Computed properties of NaCuMgTe2 (P-4m2)

This crystal was derived from NaAgHgTe2 (P-4m2; itself a randomly generated crystal) by replacing Ag by Li, then replacing Li by Cu, then replacing Hg by Mg.

PBEsol: plane-wave DFT (GPAW), gave the structure
HSE06: hybrid DFT (VASP), at the PBEsol geometry
PET-OMat-S: machine-learned potential, relaxed for itself
SCAN: meta-GGA DFT (VASP), relaxed for itself

Computing times, on virtual CPUs of a shared server
Method | k-points | One run
PBEsol (GPAW) | 6×6×4 | 49 s on 2 CPUs
SCAN (VASP) | 6×6×4 | not given
HSE06 (VASP) | 3×3×2 | not given
PET-OMat-S | n/a | under 1 s on 1 CPU
One run is the wall time to compute the 5-atom cell from scratch, at fixed geometry with those k-points, plus any analysis of its bands, orbitals and charges, which differs between methods.

A machine-learned potential finds that this structure, once disturbed, distorts and gains at least 109 meV per atom. Spin-orbit coupling is left out of the properties listed below, though the crystal holds Te.

data_NaCuMgTe2
_symmetry_space_group_name_H-M 'P-4m2'
_symmetry_Int_Tables_number 115
_cell_length_a 4.466
_cell_length_b 4.466
_cell_length_c 6.805
_cell_angle_alpha 90
_cell_angle_beta 90
_cell_angle_gamma 90
loop_
_atom_site_label
_atom_site_fract_x
_atom_site_fract_y
_atom_site_fract_z
Na1 0.5 0.5 0.5
Cu1 0 0 0.5
Te1 0 0.5 0.25
Mg1 0.5 0.5 0

At 0 K, PBEsol finds almost no stiffness against one strain.

Property | PBEsol | HSE06 | PET-OMat-S | SCAN
Band gap (eV) | 1.01 | 2.15 | n/a | 1.43
Formation energy (eV/atom) | −0.433 | n/a | −0.490 | n/a
Volume per atom (Å³) | 27.14 | n/a | 28.26 | 27.45
Harmonic-mean electron mass (m_e) | 0.124 | n/a | n/a | 0.152
Harmonic-mean hole mass (m_e) | 0.35 | n/a | n/a | 0.44
Highest TO phonon at Γ (cm⁻¹) | 288 | n/a | 279 | n/a

In PBEsol the gap is direct; the valence edge is mainly Cu d and Te p; the conduction edge is mainly Te s and Cu s.